Relaxed structures from a DFT study of Cr on Rh's site in Rh (Fm-3m)

They can include metastable forms and reference structures, such as a clean host or a free molecule. Learned potentials proposed many of the starting structures, and made any amorphous part.

A periodic cell (CrRh107, net moment 0.2 μB), relaxed in PBEsol:
108
Lattice="0 0 11.3391 11.3391 0 0 0 11.3391 0" pbc="T T T"
Rh 1.888 0.004 1.884
Rh 5.692 0.003 1.861
Rh 9.422 0.003 1.861
Rh 3.783 1.891 1.884
Rh 7.557 1.867 1.86
Rh 11.332 1.891 1.884
Rh 1.887 3.781 1.887
Rh 5.67 3.778 1.884
Rh 9.444 3.778 1.884
Rh 3.78 5.673 1.887
Rh 7.557 5.673 1.884
Rh 11.334 5.673 1.887
Rh 1.888 7.564 1.887
Rh 5.67 7.568 1.884
Rh 9.445 7.568 1.884
Rh 3.782 9.454 1.884
Rh 7.557 9.478 1.861
Rh 11.333 9.455 1.884
Rh 0.005 0.003 3.784
Rh 3.77 0.003 3.784
Rh 7.557 0.003 3.776
Rh 1.887 1.894 3.774
Rh 5.669 1.892 3.771
Rh 9.445 1.892 3.771
Rh 3.779 3.781 3.773
Rh 7.558 3.791 3.784
Rh 11.335 3.781 3.774
Rh 1.887 5.673 3.777
Rh 5.666 5.673 3.774
Rh 9.448 5.673 3.773
Rh 3.779 7.565 3.774
Rh 7.557 7.554 3.784
Rh 11.335 7.565 3.774
Rh 1.888 9.452 3.774
Rh 5.669 9.454 3.771
Rh 9.445 9.454 3.77
Rh 1.888 0.004 5.665
Rh 5.669 0.003 5.666
Rh 9.446 0.003 5.666
Rh 3.78 1.895 5.666
Rh 7.557 1.89 5.666
Rh 11.334 1.894 5.666
Rh 1.888 3.784 5.666
Rh 5.667 3.781 5.666
Rh 9.448 3.781 5.666
Rh 3.778 5.673 5.666
Rh 7.557 5.673 5.665
Rh 11.336 5.673 5.666
Rh 1.887 7.562 5.666
Rh 5.666 7.565 5.666
Rh 9.448 7.565 5.666
Rh 3.78 9.451 5.666
Rh 7.557 9.455 5.666
Rh 11.335 9.452 5.666
Rh 0.006 0.003 7.548
Rh 3.77 0.004 7.548
Rh 7.557 3.791 7.547
Rh 7.557 7.554 7.548
Rh 7.557 0.003 7.557
Rh 1.888 1.893 7.558
Rh 5.67 1.891 7.561
Rh 9.445 1.891 7.561
Rh 3.779 3.781 7.558
Rh 11.336 3.781 7.558
Rh 1.888 5.673 7.555
Rh 5.666 5.673 7.558
Rh 9.448 5.673 7.558
Rh 3.779 7.565 7.557
Rh 11.336 7.565 7.558
Rh 1.887 9.452 7.558
Rh 5.67 9.455 7.561
Rh 9.444 9.454 7.56
Rh 1.888 0.003 9.448
Rh 3.783 1.892 9.447
Rh 11.332 1.891 9.447
Rh 1.888 3.781 9.445
Rh 5.67 3.778 9.447
Rh 9.445 3.777 9.447
Rh 3.78 5.673 9.444
Rh 7.558 5.673 9.448
Rh 11.334 5.673 9.445
Rh 1.888 7.565 9.445
Rh 5.669 7.568 9.447
Rh 9.445 7.568 9.447
Rh 3.782 9.454 9.447
Rh 11.332 9.454 9.447
Rh 5.692 0.003 9.471
Rh 9.422 0.003 9.471
Rh 7.557 1.867 9.472
Rh 7.558 9.478 9.471
Rh 3.779 0.003 11.335
Cr 7.559 0.005 11.334
Rh 11.335 0.003 11.335
Rh 1.887 1.89 11.335
Rh 5.692 1.868 11.335
Rh 9.422 1.868 11.336
Rh 0.006 3.791 11.336
Rh 3.769 3.791 11.336
Rh 7.557 3.783 11.335
Rh 1.888 5.673 11.335
Rh 5.669 5.673 11.335
Rh 9.446 5.673 11.336
Rh 0.005 7.555 11.335
Rh 3.77 7.555 11.336
Rh 7.557 7.563 11.335
Rh 1.888 9.455 11.335
Rh 5.693 9.478 11.335
Rh 9.422 9.477 11.336

A periodic cell (CrRh107, net moment 0.3 μB), relaxed in PBEsol:
108
Lattice="0 0 11.3391 11.3391 0 0 0 11.3391 0" pbc="T T T"
Rh 3.781 0 0
Cr 7.559 0 0
Rh 11.338 0 0
Rh 1.89 1.888 0
Rh 5.696 1.864 0
Rh 9.423 1.864 0
Rh 0.009 3.788 0
Rh 3.771 3.788 0
Rh 7.559 3.778 0
Rh 1.89 5.67 0
Rh 5.671 5.67 0
Rh 9.448 5.67 0
Rh 0.009 7.551 0
Rh 3.771 7.551 0
Rh 7.559 7.561 0
Rh 1.89 9.451 0
Rh 5.696 9.476 0
Rh 9.423 9.476 0
Rh 1.89 0 1.888
Rh 5.696 0 1.864
Rh 9.423 0 1.864
Rh 3.785 1.888 1.888
Rh 7.559 1.864 1.864
Rh 11.333 1.888 1.888
Rh 1.89 3.778 1.892
Rh 5.672 3.774 1.888
Rh 9.447 3.774 1.888
Rh 3.781 5.67 1.892
Rh 7.559 5.67 1.888
Rh 11.337 5.67 1.892
Rh 1.89 7.561 1.892
Rh 5.672 7.565 1.888
Rh 9.447 7.565 1.888
Rh 3.785 9.451 1.888
Rh 7.559 9.476 1.864
Rh 11.333 9.451 1.888
Rh 0.009 0 3.788
Rh 3.771 0 3.788
Rh 7.559 0 3.778
Rh 1.89 1.892 3.778
Rh 5.672 1.888 3.774
Rh 9.447 1.888 3.774
Rh 3.782 3.778 3.778
Rh 7.559 3.788 3.788
Rh 11.337 3.778 3.778
Rh 1.89 5.67 3.781
Rh 5.668 5.67 3.778
Rh 9.451 5.67 3.778
Rh 3.782 7.561 3.778
Rh 7.559 7.551 3.788
Rh 11.337 7.561 3.778
Rh 1.89 9.448 3.778
Rh 5.672 9.451 3.774
Rh 9.447 9.451 3.774
Rh 1.89 0 5.67
Rh 5.671 0 5.67
Rh 9.448 0 5.67
Rh 3.781 1.892 5.67
Rh 7.559 1.888 5.67
Rh 11.337 1.892 5.67
Rh 1.89 3.781 5.67
Rh 5.668 3.778 5.67
Rh 9.451 3.778 5.67
Rh 0.001 5.67 5.67
Rh 3.779 5.67 5.67
Rh 7.559 5.67 5.67
Rh 1.89 7.559 5.67
Rh 5.668 7.561 5.67
Rh 9.451 7.561 5.67
Rh 3.781 9.448 5.67
Rh 11.337 9.448 5.67
Rh 7.559 9.451 5.67
Rh 0.009 0 7.551
Rh 3.771 0 7.551
Rh 7.559 0 7.561
Rh 1.89 1.892 7.561
Rh 5.672 1.888 7.565
Rh 9.447 1.888 7.565
Rh 3.782 3.778 7.561
Rh 7.559 3.788 7.551
Rh 11.337 3.778 7.561
Rh 1.89 5.67 7.559
Rh 5.668 5.67 7.561
Rh 9.451 5.67 7.561
Rh 3.782 7.561 7.561
Rh 7.559 7.551 7.551
Rh 11.337 7.561 7.561
Rh 1.89 9.448 7.561
Rh 5.672 9.451 7.565
Rh 9.447 9.451 7.565
Rh 1.89 3.778 9.448
Rh 3.781 5.67 9.448
Rh 11.337 5.67 9.448
Rh 1.89 7.561 9.448
Rh 1.89 0 9.451
Rh 5.696 0 9.476
Rh 9.423 0 9.476
Rh 3.785 1.888 9.451
Rh 7.559 1.864 9.476
Rh 11.333 1.888 9.451
Rh 5.672 3.774 9.451
Rh 9.447 3.774 9.451
Rh 7.559 5.67 9.451
Rh 5.672 7.565 9.451
Rh 9.447 7.565 9.451
Rh 3.785 9.451 9.451
Rh 7.559 9.476 9.476
Rh 11.333 9.451 9.451

A periodic cell (CrRh107, net moment 0.5 μB), relaxed in r2SCAN:
108
Lattice="0 0 11.4004 11.4004 0 0 0 11.4004 0" pbc="T T T"
Rh 3.806 0 0
Cr 7.6 0 0
Rh 11.395 0 0
Rh 1.9 1.899 0
Rh 5.714 1.886 0
Rh 9.487 1.886 0
Rh 0.009 3.809 0
Rh 3.791 3.809 0
Rh 7.6 3.794 0
Rh 1.9 5.7 0
Rh 5.701 5.7 0
Rh 9.499 5.7 0
Rh 0.009 7.591 0
Rh 3.791 7.591 0
Rh 7.6 7.606 0
Rh 1.9 9.501 0
Rh 5.714 9.514 0
Rh 9.487 9.514 0
Rh 1.9 0 1.899
Rh 5.714 0 1.886
Rh 9.487 0 1.886
Rh 3.804 1.899 1.899
Rh 7.6 1.886 1.886
Rh 11.397 1.899 1.899
Rh 1.9 3.799 1.902
Rh 5.701 3.797 1.899
Rh 9.499 3.797 1.899
Rh -0.001 5.7 1.902
Rh 3.801 5.7 1.902
Rh 7.6 5.7 1.899
Rh 1.9 7.601 1.902
Rh 5.701 7.604 1.899
Rh 9.499 7.604 1.899
Rh 3.804 9.501 1.899
Rh 7.6 9.514 1.886
Rh 11.397 9.501 1.899
Rh 0.009 0 3.809
Rh 3.791 0 3.809
Rh 7.6 0 3.794
Rh 1.9 1.902 3.799
Rh 5.701 1.899 3.797
Rh 9.499 1.899 3.797
Rh 3.802 3.798 3.798
Rh 7.6 3.809 3.809
Rh 11.399 3.798 3.798
Rh 1.9 5.7 3.801
Rh 5.698 5.7 3.799
Rh 9.503 5.7 3.799
Rh 3.802 7.602 3.798
Rh 7.6 7.591 3.809
Rh 11.399 7.602 3.798
Rh 1.9 9.498 3.799
Rh 5.701 9.501 3.797
Rh 9.499 9.501 3.797
Rh 1.9 0 5.7
Rh 5.701 0 5.7
Rh 9.499 0 5.7
Rh -0.001 1.902 5.7
Rh 3.801 1.902 5.7
Rh 7.6 1.899 5.7
Rh 1.9 3.801 5.7
Rh 5.698 3.799 5.7
Rh 9.503 3.799 5.7
Rh 0.001 5.7 5.7
Rh 3.799 5.7 5.7
Rh 7.6 5.7 5.7
Rh 1.9 7.599 5.7
Rh 5.698 7.601 5.7
Rh 9.503 7.601 5.7
Rh -0.001 9.498 5.7
Rh 3.801 9.498 5.7
Rh 7.6 9.501 5.7
Rh 0.009 0 7.591
Rh 3.791 0 7.591
Rh 7.6 0 7.606
Rh 1.9 1.902 7.601
Rh 5.701 1.899 7.604
Rh 9.499 1.899 7.604
Rh 3.802 3.798 7.602
Rh 7.6 3.809 7.591
Rh 11.399 3.798 7.602
Rh 1.9 5.7 7.599
Rh 5.698 5.7 7.601
Rh 9.503 5.7 7.601
Rh 3.802 7.602 7.602
Rh 7.6 7.591 7.591
Rh 11.399 7.602 7.602
Rh 1.9 9.498 7.601
Rh 5.701 9.501 7.604
Rh 9.499 9.501 7.604
Rh 1.9 0 9.501
Rh 5.714 0 9.514
Rh 9.487 0 9.514
Rh 3.804 1.899 9.501
Rh 7.6 1.886 9.514
Rh 11.397 1.899 9.501
Rh 1.9 3.799 9.498
Rh 5.701 3.797 9.501
Rh 9.499 3.797 9.501
Rh -0.001 5.7 9.498
Rh 3.801 5.7 9.498
Rh 7.6 5.7 9.501
Rh 1.9 7.601 9.498
Rh 5.701 7.604 9.501
Rh 9.499 7.604 9.501
Rh 3.804 9.501 9.501
Rh 7.6 9.514 9.514
Rh 11.397 9.501 9.501

A periodic cell (CrRh107, net moment 0.7 μB), relaxed in RPBE:
108
Lattice="0 0 11.5594 11.5594 0 0 0 11.5594 0" pbc="T T T"
Rh 3.857 0 0
Cr 7.706 0 0
Rh 11.556 0 0
Rh 1.927 1.925 0
Rh 5.801 1.905 0
Rh 9.612 1.905 0
Rh 7.706 3.849 0
Rh 0.009 3.862 0
Rh 3.844 3.862 0
Rh 1.927 5.78 0
Rh 5.781 5.78 0
Rh 9.632 5.78 0
Rh 0.009 7.697 0
Rh 3.844 7.697 0
Rh 7.706 7.71 0
Rh 1.927 9.634 0
Rh 5.801 9.654 0
Rh 9.612 9.654 0
Rh 1.927 0 1.925
Rh 5.801 0 1.905
Rh 9.612 0 1.905
Rh 3.858 1.925 1.925
Rh 7.706 1.905 1.905
Rh 11.555 1.925 1.925
Rh 5.781 3.848 1.925
Rh 9.631 3.848 1.925
Rh 1.927 3.852 1.929
Rh 3.855 5.78 1.929
Rh 7.706 5.78 1.925
Rh 11.558 5.78 1.929
Rh 1.927 7.708 1.929
Rh 5.781 7.711 1.925
Rh 9.631 7.711 1.925
Rh 3.858 9.634 1.925
Rh 11.555 9.634 1.925
Rh 7.706 9.654 1.905
Rh 7.706 0 3.849
Rh 5.781 1.925 3.848
Rh 9.631 1.925 3.848
Rh 5.781 9.634 3.848
Rh 9.631 9.634 3.848
Rh 0.009 0 3.862
Rh 3.844 0 3.862
Rh 1.927 1.929 3.852
Rh 3.855 3.851 3.851
Rh 7.706 3.862 3.862
Rh 11.557 3.851 3.851
Rh 1.927 5.78 3.854
Rh 5.778 5.78 3.852
Rh 9.635 5.78 3.852
Rh 3.855 7.708 3.851
Rh 7.706 7.697 3.862
Rh 11.557 7.708 3.851
Rh 1.927 9.631 3.852
Rh 1.927 0 5.78
Rh 5.781 0 5.78
Rh 9.632 0 5.78
Rh 3.855 1.929 5.78
Rh 7.706 1.925 5.78
Rh 11.558 1.929 5.78
Rh 1.927 3.854 5.78
Rh 5.778 3.852 5.78
Rh 9.635 3.852 5.78
Rh 0.001 5.78 5.78
Rh 3.852 5.78 5.78
Rh 7.706 5.78 5.78
Rh 1.927 7.705 5.78
Rh 5.778 7.708 5.78
Rh 9.635 7.708 5.78
Rh 3.855 9.631 5.78
Rh 7.706 9.634 5.78
Rh 11.558 9.631 5.78
Rh 0.009 0 7.697
Rh 3.844 0 7.697
Rh 7.706 0 7.71
Rh 1.927 1.929 7.708
Rh 5.781 1.925 7.711
Rh 9.631 1.925 7.711
Rh 3.855 3.851 7.708
Rh 7.706 3.862 7.697
Rh 11.557 3.851 7.708
Rh 1.927 5.78 7.705
Rh 5.778 5.78 7.708
Rh 9.635 5.78 7.708
Rh 3.855 7.708 7.708
Rh 7.706 7.697 7.697
Rh 11.557 7.708 7.708
Rh 1.927 9.631 7.708
Rh 5.781 9.634 7.711
Rh 9.631 9.634 7.711
Rh 1.927 0 9.634
Rh 3.858 1.925 9.634
Rh 11.555 1.925 9.634
Rh 5.781 3.848 9.634
Rh 9.631 3.848 9.634
Rh 1.927 3.852 9.631
Rh 3.855 5.78 9.631
Rh 7.706 5.78 9.634
Rh 11.558 5.78 9.631
Rh 1.927 7.708 9.631
Rh 5.781 7.711 9.634
Rh 9.631 7.711 9.634
Rh 3.858 9.634 9.634
Rh 11.555 9.634 9.634
Rh 5.801 0 9.654
Rh 9.612 0 9.654
Rh 7.706 1.905 9.654
Rh 7.706 9.654 9.654
